Relaxed structures from a DFT study of a regular O atom near the interface of amorphous SiO2 on amorphous InGaZnO4

They can include metastable forms and reference structures, such as a clean host or a free molecule. Learned potentials proposed many of the starting structures, and made any amorphous part.

A reaction's end (Ga20HIn20O150Si35Zn20, charge +1), relaxed in r2SCAN:
246
Lattice="11 0 0 0 11 0 0 0 26.3236" pbc="T T T"
O 6.86 4.585 0.004
O 4.728 10.335 0.001
Si 9.297 10.107 0.099
O 7.603 10.021 0.191
O 9.783 0.57 0.429
O 6.715 1.938 0.441
Zn 8.865 2.167 0.531
Zn 0.451 5.816 0.545
O 1.52 7.523 0.531
O 4.624 3.791 0.579
Ga 6.23 0.198 0.694
O 2.133 2.562 0.729
O 2.097 10.473 0.839
In 5.375 5.84 0.93
O 9.552 6.057 0.975
O 6.643 7.489 1.13
O 9.968 9.066 1.179
In 8.621 7.568 1.91
Ga 0.848 8.751 1.912
Zn 2.98 3.925 1.988
O 9.057 3.334 2.063
In 1.84 1.058 2.187
O 1.063 4.811 2.193
O 5.91 10.838 2.452
O 4.274 5.461 2.693
Zn 4.498 9.436 2.707
Ga 10.669 3.705 2.823
O 2.62 8.504 2.872
O 10.87 7.542 3.115
Zn 7.786 2.571 3.222
O 5.929 2.917 3.163
O 0.626 10.28 3.193
O 0.395 2.085 3.293
O 3.406 10.984 3.387
O 3.089 2.568 3.461
Zn 3.616 7.031 3.748
O 8.08 8.571 3.65
Zn 7.341 10.316 3.689
Ga 5.533 4.586 3.819
O 6.994 5.708 3.914
Zn 0.761 5.991 3.902
O 8.429 0.913 3.985
In 4.941 1.284 3.994
Ga 2.15 9.891 4.181
O 5.065 8.286 4.266
O 10.32 4.62 4.454
In 10.503 0.718 4.592
In 9.882 8.322 4.796
Zn 6.796 7.477 4.871
O 2.356 6.232 4.974
Ga 2.458 2.229 5.187
O 6.154 10.929 5.21
In 8.388 4.979 5.361
O 1.548 0.627 5.489
O 4.734 4.653 5.468
O 7.201 3.256 5.59
O 2.58 9.144 5.76
O 9.903 10.105 5.771
O 4.134 1.813 5.942
O 8.592 6.998 5.871
Zn 4.967 9.382 5.953
In 7.718 1.188 6.074
O 9.806 2.014 6.147
O 1.752 3.642 6.149
O 0.173 7.277 6.12
Zn 10.817 3.681 6.275
Ga 3.082 4.999 6.284
Ga 1.914 7.612 6.528
Ga 5.636 3.619 6.786
O 6.21 8.053 6.91
O 9.482 4.869 7.29
O 3.078 6.486 7.431
Ga 9.944 6.794 7.448
In 1.998 10.636 7.356
H 9.335 2.224 7.491
O 6.172 1.913 7.561
O 4.234 10.191 7.58
Ga 4.549 1.007 7.705
O 6.598 4.974 7.733
Zn 9.864 10.209 7.706
O 3.937 3.992 7.789
O 7.839 10.817 7.812
Ga 7.45 8.918 7.968
Zn 5.438 6.566 8.1
O 9.206 8.362 8.216
O 1.637 8.747 8.251
O 2.822 1.337 8.441
O 8.908 2.365 8.421
O 0.275 0.16 8.566
Ga 8.028 4.078 8.595
Ga 2.584 3.155 8.677
O 0.338 6.352 8.73
O 0.759 3.388 8.946
Ga 7.031 1.143 9.202
Zn 10.593 1.797 9.376
In 2.31 7.051 9.414
O 4.478 7.527 9.488
O 5.184 0.633 9.641
Ga 10.826 4.871 9.61
O 6.869 8.928 9.717
O 6.954 3.019 9.849
In 4.816 9.539 9.763
O 8.985 4.955 9.925
Zn 0.93 9.611 9.991
O 3.431 3.107 10.42
Zn 5.298 3.767 10.544
O 7.823 0.508 10.75
O 6.165 5.617 10.747
O 2.942 10.07 10.749
O 3.217 5.751 10.753
In 3.227 1.087 10.912
In 8.431 9.444 11.009
O 10.378 10.215 10.959
O 1.393 8.029 11.158
O 9.917 2.287 11.266
O 0.482 4.971 11.34
Ga 7.943 5.714 11.302
Ga 4.738 6.633 11.341
Zn 2.331 4.282 11.566
O 8.878 7.241 11.713
In 7.85 2.369 11.759
O 1.361 1.521 11.909
Ga 10.71 0.719 12.002
O 4.815 8.407 12.044
O 5.757 2.502 12.223
Zn 10.433 3.822 12.521
In 0.273 6.854 12.45
O 7.877 4.376 12.591
In 2.755 8.898 12.731
O 3.647 1.135 13.015
O 7.644 9.412 12.959
O 4.623 5.588 13.124
O 5.963 0.109 13.531
Si 5.163 1.519 13.453
O 2.443 4.145 13.5
O 2.27 6.834 13.454
Ga 5.804 9.115 13.522
O 9.955 10.958 13.526
Zn 8.553 7.794 13.632
O 10.268 5.462 13.657
O 10.449 8.302 13.759
O 1.398 10.102 13.77
In 6.145 4.182 13.897
Si 3.177 5.563 13.945
Zn 7.91 0.08 13.971
O 8.259 1.993 13.974
In 1.958 2.055 13.958
O 10.855 2.605 13.98
Si 10.89 9.787 14.226
O 6.644 7.646 14.434
O 4.134 9.19 14.491
O 5.241 2.506 14.699
Si 9.522 2.472 14.913
Si 9.809 5.391 15.203
O 8.693 6.576 15.44
O 9.154 3.942 15.497
O 3.46 5.614 15.531
O 6.433 5.204 15.587
Si 7.037 6.655 15.671
O 10.428 9.922 15.79
O 2.12 1.971 15.939
O 9.833 1.483 16.147
O 0.092 5.629 16.129
Si 4.108 9.664 16.061
O 5.431 10.587 16.216
O 7.935 10.788 16.381
O 2.787 10.477 16.481
Si 9.556 10.972 16.654
Si 2.482 0.959 17.115
O 4.417 3.7 17.071
Si 3.618 5.083 17.054
O 6.703 7.333 17.09
O 4.302 8.439 17.081
Si 6.543 0.169 17.213
O 6.328 1.759 17.407
Si 0.611 5.503 17.645
O 2.118 4.919 17.668
Si 5.3 7.466 17.9
O 3.794 1.377 17.994
Si 4.97 2.49 17.959
O 4.479 6.086 17.999
O 1.26 0.869 18.173
O 0.596 7.008 18.25
O 9.884 10.776 18.208
O 10.589 4.573 18.492
O 6.517 10.473 18.671
Si 10.924 0.714 19.045
O 10.106 2.091 19.255
O 5.763 8.056 19.344
O 5.343 3.052 19.439
O 2.617 8.136 19.567
Si 1.173 7.407 19.694
Si 10.34 3.597 19.757
Si 5.897 9.596 19.883
O 4.369 9.975 20.289
O 3.115 4.003 20.436
O 0.276 0.058 20.468
O 1.367 6.055 20.546
O 0.182 8.423 20.469
O 0.645 3.55 20.694
Si 4.694 3.838 20.68
O 9.09 4.114 20.674
Si 3.347 8.849 20.833
O 5.259 5.35 20.87
Si 1.778 4.601 21.09
O 6.745 9.802 21.233
Si 0.621 9.74 21.323
O 4.05 7.674 21.719
O 2.199 9.61 21.681
O 4.94 3.014 22.048
Si 5.012 6.419 22.059
Si 8.806 3.984 22.262
O 6.477 6.981 22.398
O 7.523 3.054 22.535
O 1.922 4.759 22.686
O 10.847 9.809 22.721
O 8.898 8.056 22.838
Si 6.769 10.382 22.766
O 6.078 0.841 22.879
Si 6.099 2.44 23.008
O 10.153 3.446 22.976
O 8.531 5.429 23.004
O 8.351 10.63 23.076
Si 7.846 6.902 23.208
O 4.371 5.603 23.338
Si 9.44 9.489 23.402
O 6.114 9.372 23.823
Si 2.918 5.097 23.897
O 5.769 2.89 24.537
Si 10.553 3.472 24.547
O 2.35 6.373 24.742
O 0.717 2.387 24.818
O 2.958 3.732 24.789
O 7.562 6.939 24.817
O 9.671 9.439 24.995
O 2.952 0.961 25.132
O 2.779 9.122 25.082
O 10.884 4.959 25.152
O 9.106 3.2 25.278
Si 2.223 2.414 25.43
In 8.685 5.291 25.626
In 6.18 8.476 25.629
Si 2.723 7.614 25.72
Si 3.117 10.512 25.891
Si 5.932 3.248 26.104
O 4.277 7.336 26.213

A reaction's end (Ga20HIn20O150Si35Zn20, charge +1), relaxed in HSE06:
246
Lattice="11 0 0 0 11 0 0 0 26.3236" pbc="T T T"
O 6.873 4.538 0
Si 9.308 10.069 0.094
O 7.618 9.958 0.19
O 9.764 0.535 0.417
O 6.71 1.886 0.436
Zn 8.848 2.136 0.539
O 1.551 7.488 0.531
O 4.643 3.75 0.561
Zn 0.424 5.801 0.552
Ga 6.258 0.141 0.716
O 2.17 2.491 0.696
O 2.15 10.432 0.81
In 5.387 5.787 0.896
O 9.519 6.049 0.98
O 6.626 7.45 1.109
O 9.985 9.034 1.173
Zn 2.993 3.856 1.95
In 8.588 7.597 1.851
Ga 0.908 8.711 1.911
O 9.045 3.221 2.131
In 1.898 1 2.159
O 1.038 4.718 2.155
O 5.991 10.775 2.476
O 4.318 5.398 2.67
Ga 10.672 3.596 2.839
Zn 4.57 9.393 2.76
O 2.681 8.466 2.888
O 10.959 7.486 3.097
O 0.711 10.248 3.11
O 5.968 2.84 3.233
O 0.432 1.993 3.26
O 3.095 2.537 3.436
Zn 7.823 2.459 3.353
O 3.464 10.943 3.37
O 8.114 8.539 3.641
Zn 3.665 6.971 3.694
Ga 5.532 4.515 3.82
Zn 0.762 5.868 3.825
O 6.993 5.617 3.946
Zn 7.351 10.291 3.85
In 4.988 1.208 4.034
O 8.48 0.845 4.189
Ga 2.187 9.878 4.183
O 5.093 8.21 4.307
In 10.566 0.608 4.544
O 10.357 4.514 4.476
In 9.907 8.193 4.745
O 2.4 6.087 4.895
Zn 6.812 7.396 4.87
Ga 2.47 2.203 5.148
In 8.45 4.941 5.326
O 6.123 10.896 5.273
O 1.664 0.549 5.4
O 4.727 4.583 5.485
O 7.281 3.222 5.662
O 10.416 9.884 5.704
O 8.585 6.955 5.837
O 2.517 9.032 5.76
O 4.155 1.861 5.899
Zn 5.052 9.34 5.997
O 0.146 7.085 6.095
O 10.059 1.864 6.179
Ga 1.906 7.395 6.225
O 1.801 3.551 6.263
In 7.954 1.306 6.356
Ga 3.121 4.923 6.356
Zn 10.815 3.595 6.489
Ga 5.665 3.575 6.754
O 6.225 7.987 6.979
H 10.7 1.064 7.257
O 9.419 4.837 7.31
In 1.927 10.524 7.275
O 2.897 6.436 7.414
Ga 9.952 6.701 7.472
O 8.097 10.604 7.519
Ga 4.439 0.996 7.606
O 6.057 1.882 7.597
Zn 9.989 9.883 7.605
O 4.21 10.171 7.572
O 6.516 4.96 7.752
O 3.898 3.909 7.908
Ga 7.485 8.927 7.907
O -0.001 0.496 8.068
O 2.691 1.246 8.234
O 9.181 8.204 8.26
O 8.437 2.305 8.45
Zn 5.719 6.692 8.434
Ga 2.326 3.002 8.52
O 1.396 8.938 8.456
Ga 7.938 4.102 8.606
O 0.501 3.317 8.796
O 0.325 6.299 8.773
Zn 10.107 1.788 9.32
In 2.259 7.096 9.343
Ga 6.742 1.541 9.364
O 4.325 7.685 9.483
Ga 10.786 4.818 9.636
O 6.83 9.147 9.632
O 5.005 0.74 9.7
In 4.735 9.657 9.72
Zn 4.793 4.13 9.796
O 6.582 3.343 9.95
O 8.951 4.888 9.958
Zn 0.995 9.624 10.239
O 3.114 3.027 10.281
O 3.486 5.604 10.534
O 6.318 6.196 10.457
O 7.695 0.772 10.742
O 10.356 10.544 10.704
In 8.363 9.766 10.872
O 2.906 10.149 10.878
In 3.259 1.152 11.084
Ga 7.949 5.855 11.238
O 1.451 7.958 11.191
O 9.838 2.398 11.304
O 0.544 4.98 11.315
Ga 4.776 6.738 11.32
Zn 2.397 4.335 11.524
O 9.044 7.25 11.689
In 7.747 2.636 11.789
Ga 10.701 0.872 12.014
O 1.362 1.599 12.044
O 4.781 8.46 12.093
O 5.746 2.445 12.367
In 0.186 6.863 12.418
Zn 10.603 3.809 12.556
O 7.642 4.594 12.56
In 2.763 8.886 12.817
O 7.614 9.491 12.775
O 4.59 5.68 13.07
O 3.657 1.125 13.162
O 9.951 10.934 13.424
O 2.48 4.168 13.462
O 2.228 6.841 13.456
Zn 8.544 7.9 13.509
Ga 5.797 9.171 13.539
Si 5.181 1.518 13.597
O 5.974 0.099 13.706
O 10.276 5.431 13.656
Zn 7.936 0.149 13.836
O 10.437 8.32 13.758
O 1.386 10.091 13.777
O 8.289 2.054 13.935
In 6.006 4.223 13.892
Si 3.163 5.603 13.928
O 10.868 2.603 14.044
In 1.985 2.109 14.052
Si 10.876 9.803 14.209
O 6.749 7.783 14.418
O 4.135 9.191 14.548
O 5.224 2.54 14.814
Si 9.505 2.508 14.935
Si 9.801 5.409 15.202
O 8.71 6.599 15.438
O 9.137 3.971 15.514
O 6.394 5.321 15.505
O 3.48 5.596 15.505
Si 7.07 6.729 15.636
O 10.387 9.976 15.75
O 2.103 2.005 16.019
O 0.086 5.633 16.131
Si 4.097 9.682 16.111
O 9.774 1.503 16.159
O 5.408 10.599 16.3
O 7.918 10.782 16.449
O 2.778 10.508 16.507
Si 9.527 10.989 16.666
Si 3.635 5.098 17.044
O 4.423 3.715 17.1
O 6.7 7.397 17.051
O 4.271 8.451 17.122
Si 2.489 0.977 17.171
Si 6.541 0.179 17.268
O 6.338 1.77 17.443
O 2.132 4.957 17.647
Si 0.613 5.504 17.642
Si 5.313 7.485 17.888
O 3.807 1.394 18.029
Si 4.982 2.504 17.981
O 4.509 6.098 17.97
O 1.288 0.872 18.242
O 9.921 10.767 18.198
O 0.581 6.998 18.267
O 10.617 4.547 18.488
O 6.518 10.498 18.729
Si 10.931 0.7 19.068
O 10.107 2.073 19.266
O 5.786 8.054 19.334
O 5.358 3.063 19.455
O 2.609 8.112 19.588
Si 1.168 7.385 19.709
Si 10.35 3.58 19.755
Si 5.902 9.582 19.903
O 4.373 9.943 20.309
O 0.254 0.031 20.488
O 3.118 3.981 20.456
O 1.365 6.027 20.547
O 0.182 8.397 20.489
O 0.649 3.526 20.697
Si 4.697 3.827 20.696
O 9.104 4.101 20.669
Si 3.343 8.827 20.848
O 5.251 5.34 20.881
Si 1.777 4.578 21.095
Si 0.62 9.716 21.335
O 6.752 9.765 21.251
O 4.048 7.656 21.733
O 2.197 9.596 21.686
O 4.953 2.994 22.053
Si 5.006 6.402 22.071
Si 8.813 3.962 22.253
O 6.469 6.955 22.419
O 7.534 3.029 22.519
O 1.913 4.741 22.689
O 10.852 9.775 22.734
O 8.896 8.027 22.84
Si 6.782 10.357 22.772
O 6.096 0.817 22.868
Si 6.117 2.412 22.999
O 10.148 3.423 22.982
O 8.531 5.404 22.987
O 8.362 10.598 23.085
Si 7.849 6.87 23.206
O 4.361 5.579 23.339
Si 9.445 9.454 23.406
O 6.124 9.356 23.831
Si 2.915 5.061 23.894
O 5.797 2.855 24.529
Si 10.553 3.45 24.549
O 0.722 2.37 24.811
O 2.967 3.686 24.767
O 2.351 6.326 24.752
O 7.571 6.9 24.815
O 9.681 9.398 24.994
O 2.958 0.909 25.087
O 2.816 9.073 25.065
O 10.868 4.94 25.151
O 9.12 3.179 25.296
Si 2.236 2.361 25.399
In 8.688 5.263 25.628
In 6.179 8.442 25.614
Si 2.742 7.572 25.711
Si 3.154 10.472 25.861
Si 5.949 3.199 26.095
O 4.293 7.281 26.191
O 4.76 10.308 26.306
